Relaxed structures from a DFT study of an O vacancy holding one H in amorphous In-Ga-Zn oxide (In:Ga:Zn = 3:1:1)

They can include metastable forms and reference structures, such as a clean host or a free molecule. Learned potentials proposed many of the starting structures, and made any amorphous part.

A periodic cell (Ga14HIn42O97Zn14, charge +1), relaxed in HSE06:
168
Lattice="13.0419 0 0 0 13.0419 0 0 0 13.0419" pbc="T T T"
In 4.708 0.832 0.004
O 3.02 4.204 0.1
O 1.689 6.901 0.203
In 7.878 12.559 0.196
In 6.853 9.61 0.342
O 9.864 12.133 0.502
In 5 4.452 0.777
O 4.98 6.55 0.779
O 9.053 9.403 0.816
O 7.535 4.391 0.9
In 12.926 5.997 0.91
In 3.314 8.161 0.895
O 11.312 1.352 0.956
O 11.295 4.486 0.979
O 1.34 2.295 1.183
O 5.646 2.481 1.182
O 6.349 11.494 1.182
Ga 9.441 4.764 1.304
In 1.407 11.076 1.297
O 3.912 0.52 1.827
In 12.443 2.866 1.771
In 6.953 6.778 1.807
O 8.055 0.927 1.909
Ga 7.449 2.758 1.997
Zn 2.295 3.914 1.994
O 9.133 6.455 2.069
O 3.277 10.287 2.097
In 9.883 10.709 2.135
O 6.507 8.748 2.284
Zn 2.115 1.062 2.488
O 9.275 3.281 2.501
O 0.551 4.559 2.49
In 4.762 11.751 2.462
O 12.897 10.317 2.6
In 10.058 1.135 2.678
O 4.016 4.244 2.709
O 12.868 7.096 2.715
O 1.214 12.534 2.747
O 3.122 7.464 2.813
In 4.751 2.083 3.283
O 10.767 12.251 3.291
O 10.444 9.107 3.501
O 11.6 2.325 3.64
O 6.194 6.02 3.56
O 8.284 11.181 3.61
Zn 7.462 0.108 3.746
O 6.645 2.831 3.692
In 12.485 8.787 3.78
O 5.574 0.126 3.859
Ga 0.075 5.713 3.866
In 4.12 5.975 3.947
Zn 9.707 6.451 3.881
In 3.455 9.2 3.869
In 12.733 12.006 3.931
O 2.85 1.955 4.026
In 6.962 9.648 4.031
H 9.97 8.867 4.318
O 5.047 10.52 4.255
Zn 10.299 3.726 4.466
O 11.421 5.469 4.583
O 9.041 0.692 4.755
In 6.723 4.502 4.918
O 8.748 4.91 4.857
O 1.517 5.743 5.044
O 1.954 9.681 5.211
O 3.795 7.609 5.348
Zn 12.328 1.931 5.436
In 9.678 11.664 5.35
O 4.737 4.659 5.52
Zn 4.998 12.116 5.5
O 0.316 0.231 5.636
O 9.63 7.641 5.553
O 12.825 7.893 5.572
O 11.734 11.175 5.677
O 6.849 8.681 5.819
O 3.143 12.461 5.921
In 2.326 1.315 5.967
O 0.875 2.845 5.968
In 1.809 7.7 6.062
O 10.746 2.768 6.273
Ga 1.175 4.548 6.409
Zn 8.581 6.189 6.373
In 11.367 6.747 6.442
Zn 5.044 8.573 6.459
Ga 2.584 10.85 6.538
Zn 8.598 9.116 6.647
O 6.406 12.782 6.604
In 9.017 1.623 6.683
O 4.214 2.088 6.705
O 7.121 2.499 6.937
Ga 12.795 12.027 6.945
Ga 4.222 3.924 7.094
O 6.973 5.571 7.122
O 4.209 10.255 7.185
Zn 7.737 11.583 7.324
Ga 5.738 1.268 7.358
O 12.757 5.265 7.355
O 9.4 12.763 7.417
O 2.529 4.42 7.607
O 10.017 5.526 7.56
O 1.078 10.905 7.577
O 1.731 7.355 8.06
In 11.192 3.777 8.158
O 4.685 7.787 8.258
O 8.384 8.095 8.353
O 12.185 12.917 8.42
O 1.956 1.263 8.548
In 7.375 3.954 8.465
O 11.454 7.788 8.519
O 5.224 4.077 8.627
O 9.322 2.786 8.662
In 6.568 6.997 8.657
Zn 1.676 3.213 8.9
O 6.894 10.87 8.92
O 5.327 0.87 9.121
O 12.773 2.769 9.077
In 13.029 6.486 9.056
In 4.93 9.914 9.154
In 9.707 6.604 9.378
Ga 3.043 7.607 9.351
Zn 1.278 10.346 9.45
O 9.986 10.492 9.379
In 10.305 12.528 9.375
Ga 0.218 0.98 9.475
In 3.378 0.251 9.745
O 7.853 5.65 9.831
Ga 11.166 9.178 9.777
O 11.354 5.279 9.915
O 2.966 9.385 9.928
O 8.491 0.29 10.139
In 8.159 9.577 10.129
O 1.594 12.135 10.132
Ga 8.765 2.064 10.336
O 6.318 8.434 10.251
In 6.532 12.486 10.329
O 7.107 2.975 10.373
O 12.799 9.556 10.439
O 4.545 11.597 10.434
In 4.802 3.349 10.496
O 2.611 3.873 10.471
O 1.161 6.99 10.584
O 3.835 6.646 10.714
O 9.825 8.23 10.812
O 11.285 0.308 10.979
O 0.782 1.257 11.282
O 3.775 1.69 11.41
O 9.545 3.114 11.609
In 7.803 4.535 11.74
In 2.289 5.602 11.689
O 7.506 10.856 11.716
In 11.239 4.347 11.794
O 5.679 4.798 11.791
In 5.521 7.187 11.825
Zn 3.506 10.485 11.854
Ga 1.208 12.584 11.865
In 0.461 8.383 12.035
O 6.487 0.52 12.122
In 1.784 2.776 12.168
O 0.276 4.452 12.283
O 9.528 5.598 12.477
O 4.749 9.096 12.674
O 7.392 7.518 12.839
O 2.778 12.18 12.767
Ga 11.355 12.996 12.767
O 11.838 7.465 12.89
In 9.69 7.673 12.943
O 1.885 9.572 12.905
O 12.938 11.979 12.976

A periodic cell (Ga14HIn42O97Zn14, charge +1), relaxed in r2SCAN:
168
Lattice="13.0419 0 0 0 13.0419 0 0 0 13.0419" pbc="T T T"
O 3.054 4.271 0.102
In 7.927 12.562 0.142
O 1.657 6.951 0.249
In 6.839 9.596 0.348
O 9.937 12.141 0.42
O 11.352 1.409 0.838
In 5.039 4.443 0.774
O 4.99 6.557 0.816
O 9.003 9.433 0.796
O 7.515 4.474 0.941
In 3.335 8.16 0.911
O 11.32 4.518 1.014
In 12.89 6.067 0.971
O 5.674 2.455 1.123
O 1.439 2.356 1.208
O 6.372 11.505 1.151
Ga 9.477 4.821 1.35
In 1.461 11.11 1.303
In 12.521 2.876 1.741
O 8.099 0.937 1.832
In 6.947 6.729 1.834
O 3.9 0.51 1.852
Ga 7.463 2.76 1.949
Zn 2.338 3.999 1.99
O 9.151 6.537 2.073
O 3.3 10.297 2.106
In 9.913 10.715 2.099
O 6.511 8.716 2.307
O 9.281 3.314 2.475
O 0.596 4.615 2.484
In 4.805 11.743 2.472
O 0.952 12.764 2.453
Zn 2.127 1.106 2.57
In 10.107 1.149 2.593
O 4.071 4.223 2.719
O 12.695 7.117 2.816
O 3.136 7.426 2.828
O 0.162 10.294 2.776
O 10.814 12.263 3.243
In 4.747 2.056 3.254
O 10.44 9.223 3.489
O 11.643 2.31 3.594
O 6.668 2.715 3.646
O 6.303 5.921 3.643
Zn 9.764 7.44 3.608
O 8.288 11.247 3.593
Zn 7.466 0.189 3.701
O 5.593 0.104 3.873
Ga 0.076 5.702 3.897
In 12.434 8.869 3.924
In 3.447 9.18 3.878
In 12.795 12.042 3.902
In 4.187 5.954 3.983
In 7.001 9.681 4.026
O 2.881 1.932 4.095
O 5.057 10.495 4.26
Zn 10.362 3.728 4.383
O 9.073 0.744 4.651
O 11.517 5.296 4.69
In 6.702 4.302 4.99
O 1.553 5.737 5.053
O 1.959 9.647 5.248
In 9.721 11.718 5.245
O 8.721 4.082 5.346
Zn 12.378 1.907 5.397
O 3.827 7.586 5.363
O 4.713 4.577 5.537
O 9.556 7.451 5.545
Zn 4.997 12.077 5.499
O 0.381 0.206 5.592
O 12.809 7.881 5.67
O 11.754 11.16 5.658
O 6.849 8.717 5.824
O 3.136 12.427 5.876
O 0.901 2.826 5.978
In 2.342 1.299 6.053
In 1.822 7.664 6.082
Zn 8.694 5.839 6.197
O 10.903 2.653 6.361
Ga 1.192 4.528 6.411
In 11.37 6.615 6.393
Zn 5.055 8.584 6.45
In 8.995 1.81 6.498
Zn 8.62 8.972 6.58
Ga 2.59 10.832 6.551
O 6.395 12.723 6.607
O 4.2 2.058 6.803
Ga 12.826 12.028 6.912
O 7.037 2.481 6.95
Ga 4.211 3.906 7.148
O 7.025 5.572 7.088
O 4.238 10.271 7.172
Zn 7.762 11.531 7.237
O 9.341 12.842 7.314
Ga 5.74 1.208 7.373
O 12.784 5.209 7.398
O 10.043 5.467 7.591
O 1.085 10.904 7.592
O 2.518 4.41 7.65
O 1.728 7.342 8.088
In 11.223 3.713 8.185
O 4.665 7.778 8.236
H 9.953 10.374 8.167
O 12.2 12.981 8.328
O 8.406 8.136 8.389
In 7.385 3.956 8.457
O 11.458 7.775 8.534
O 1.923 1.258 8.553
In 6.57 6.975 8.593
O 9.298 2.769 8.672
O 5.234 4.172 8.653
Zn 1.639 3.194 8.933
O 6.955 10.856 8.891
O 5.355 0.857 9.146
In 13.04 6.443 9.072
In 4.937 9.904 9.136
O 10.151 10.537 9.113
O 12.761 2.756 9.239
In 10.306 12.747 9.215
In 9.716 6.6 9.356
Ga 3.044 7.606 9.358
Zn 1.297 10.361 9.459
Ga 0.149 0.934 9.599
In 3.379 0.266 9.729
O 7.864 5.67 9.838
Ga 11.244 9.126 9.789
O 2.964 9.393 9.928
O 11.353 5.289 9.954
In 8.093 9.508 10.14
O 1.578 12.156 10.13
O 8.551 0.281 10.224
O 6.275 8.403 10.226
In 6.553 12.467 10.308
Ga 8.726 2.088 10.356
O 7.083 2.991 10.392
O 4.554 11.584 10.419
In 4.8 3.381 10.506
O 2.608 3.897 10.473
O 12.802 9.65 10.479
O 1.121 7.043 10.617
O 3.8 6.656 10.739
O 9.836 8.349 10.803
O 11.452 0.286 10.854
O 0.815 1.249 11.379
O 3.782 1.704 11.407
O 9.534 3.115 11.637
In 2.23 5.628 11.712
O 7.521 10.842 11.681
In 11.267 4.322 11.819
In 7.822 4.577 11.753
O 5.699 4.85 11.787
In 5.521 7.15 11.821
Zn 3.543 10.464 11.829
Ga 1.273 12.572 11.89
O 6.492 0.511 12.094
In 0.464 8.445 12.075
In 1.849 2.787 12.19
O 0.3 4.469 12.318
O 9.555 5.612 12.504
O 4.773 9.092 12.669
Ga 11.44 13.009 12.696
O 7.402 7.503 12.819
O 2.877 12.198 12.752
O 11.817 7.538 12.915
In 9.672 7.698 12.944
O 1.942 9.616 12.887
O 12.958 11.899 12.91
In 4.692 0.756 13.03

A periodic cell (Ga14HIn42O97Zn14, charge +1), relaxed in HSE06:
168
Lattice="13.0419 0 0 0 13.0419 0 0 0 13.0419" pbc="T T T"
O 3.042 4.246 0.077
O 1.665 6.93 0.241
In 7.906 12.549 0.186
In 6.861 9.58 0.352
O 9.889 12.117 0.5
In 5.013 4.459 0.769
O 4.991 6.555 0.808
O 9.023 9.41 0.794
O 11.325 1.366 0.908
O 7.533 4.453 0.919
In 12.895 6.039 0.947
In 3.319 8.165 0.906
O 11.311 4.502 0.994
O 5.664 2.484 1.115
O 1.389 2.349 1.167
O 6.402 11.461 1.189
Ga 9.471 4.814 1.347
In 1.441 11.116 1.302
O 3.92 0.507 1.805
In 12.481 2.858 1.752
In 6.95 6.731 1.811
O 8.095 0.941 1.859
Ga 7.473 2.763 1.947
Zn 2.321 3.974 1.968
O 9.13 6.515 2.081
O 3.287 10.322 2.107
In 9.866 10.694 2.139
O 6.565 8.706 2.309
In 4.801 11.74 2.441
Zn 2.128 1.084 2.481
O 9.28 3.317 2.485
O 0.576 4.584 2.468
O 0.952 12.738 2.495
In 10.096 1.115 2.647
O 4.046 4.246 2.705
O 12.73 7.083 2.781
O 3.166 7.458 2.819
O 0.231 10.28 2.844
In 4.751 2.051 3.22
O 10.808 12.227 3.28
O 10.456 9.185 3.462
O 11.623 2.306 3.61
O 6.647 2.73 3.624
O 6.293 5.926 3.606
Zn 9.725 7.428 3.615
O 8.28 11.222 3.615
Zn 7.467 0.168 3.725
O 5.583 0.102 3.834
Ga 0.077 5.677 3.878
In 12.433 8.816 3.863
In 3.415 9.205 3.873
In 12.788 12.02 3.934
O 2.884 1.917 4.019
In 4.196 5.972 3.965
In 6.969 9.683 4.029
O 5.039 10.495 4.237
Zn 10.34 3.733 4.386
O 9.068 0.713 4.698
O 11.521 5.293 4.677
In 6.712 4.325 4.934
O 1.539 5.74 5.043
O 8.697 4.118 5.335
O 3.814 7.586 5.347
O 1.986 9.641 5.288
In 9.714 11.682 5.289
Zn 12.381 1.927 5.41
O 4.75 4.6 5.522
O 9.556 7.438 5.549
Zn 4.995 12.089 5.468
O 0.382 0.216 5.609
O 12.81 7.875 5.634
O 11.75 11.198 5.699
O 6.842 8.739 5.824
O 0.934 2.83 5.944
O 3.141 12.43 5.878
In 2.366 1.302 5.966
In 1.815 7.661 6.076
Zn 8.688 5.837 6.235
O 10.89 2.659 6.375
Ga 1.197 4.531 6.398
In 11.381 6.61 6.363
Zn 5.039 8.581 6.447
In 9.013 1.776 6.551
Zn 8.625 8.968 6.572
Ga 2.603 10.842 6.569
O 6.395 12.73 6.575
O 4.22 2.053 6.744
Ga 12.83 12.052 6.939
O 7.072 2.45 6.997
Ga 4.233 3.894 7.109
O 7.026 5.581 7.136
O 4.239 10.271 7.198
Zn 7.757 11.578 7.276
Ga 5.743 1.202 7.369
O 12.8 5.224 7.389
O 9.366 12.852 7.381
O 2.548 4.417 7.605
O 10.078 5.489 7.587
O 1.096 10.929 7.6
O 1.745 7.336 8.08
In 11.225 3.729 8.185
O 4.696 7.781 8.244
H 9.973 10.412 8.178
O 8.415 8.149 8.401
O 12.225 12.977 8.39
In 7.372 3.952 8.467
O 11.465 7.785 8.544
O 1.991 1.277 8.566
O 5.224 4.111 8.64
In 6.597 6.996 8.611
O 9.309 2.806 8.691
Zn 1.687 3.229 8.901
O 6.957 10.856 8.914
O 5.355 0.796 9.123
In 13.039 6.461 9.056
In 4.943 9.913 9.149
O 10.165 10.547 9.124
O 12.806 2.773 9.156
In 9.726 6.608 9.346
Ga 3.071 7.61 9.338
In 10.317 12.748 9.283
Ga 0.276 0.977 9.497
Zn 1.304 10.364 9.464
In 3.408 0.254 9.757
O 7.882 5.68 9.843
Ga 11.245 9.134 9.794
O 11.355 5.296 9.945
O 2.975 9.386 9.92
O 1.606 12.163 10.127
O 8.515 0.314 10.197
O 6.279 8.408 10.236
In 8.092 9.509 10.153
In 6.562 12.461 10.326
Ga 8.723 2.108 10.36
O 7.079 3.013 10.403
O 4.568 11.573 10.445
In 4.778 3.431 10.515
O 2.603 3.912 10.474
O 12.809 9.635 10.486
O 1.102 7.024 10.616
O 3.799 6.661 10.735
O 9.836 8.355 10.799
O 11.329 0.256 10.959
O 0.793 1.256 11.32
O 3.79 1.725 11.387
O 9.53 3.143 11.633
In 7.82 4.591 11.749
In 2.232 5.634 11.703
O 7.533 10.831 11.694
In 11.245 4.354 11.81
O 5.695 4.862 11.791
In 5.507 7.169 11.827
Zn 3.53 10.48 11.857
Ga 1.217 12.579 11.87
O 6.486 0.475 12.123
In 0.466 8.424 12.068
In 1.793 2.8 12.16
O 0.281 4.475 12.294
O 9.551 5.631 12.505
O 4.764 9.091 12.689
O 2.809 12.199 12.746
O 7.39 7.505 12.813
Ga 11.383 12.974 12.758
O 11.828 7.523 12.914
In 9.686 7.7 12.933
O 1.917 9.594 12.912
O 12.938 11.907 12.931
In 4.701 0.832 13.013
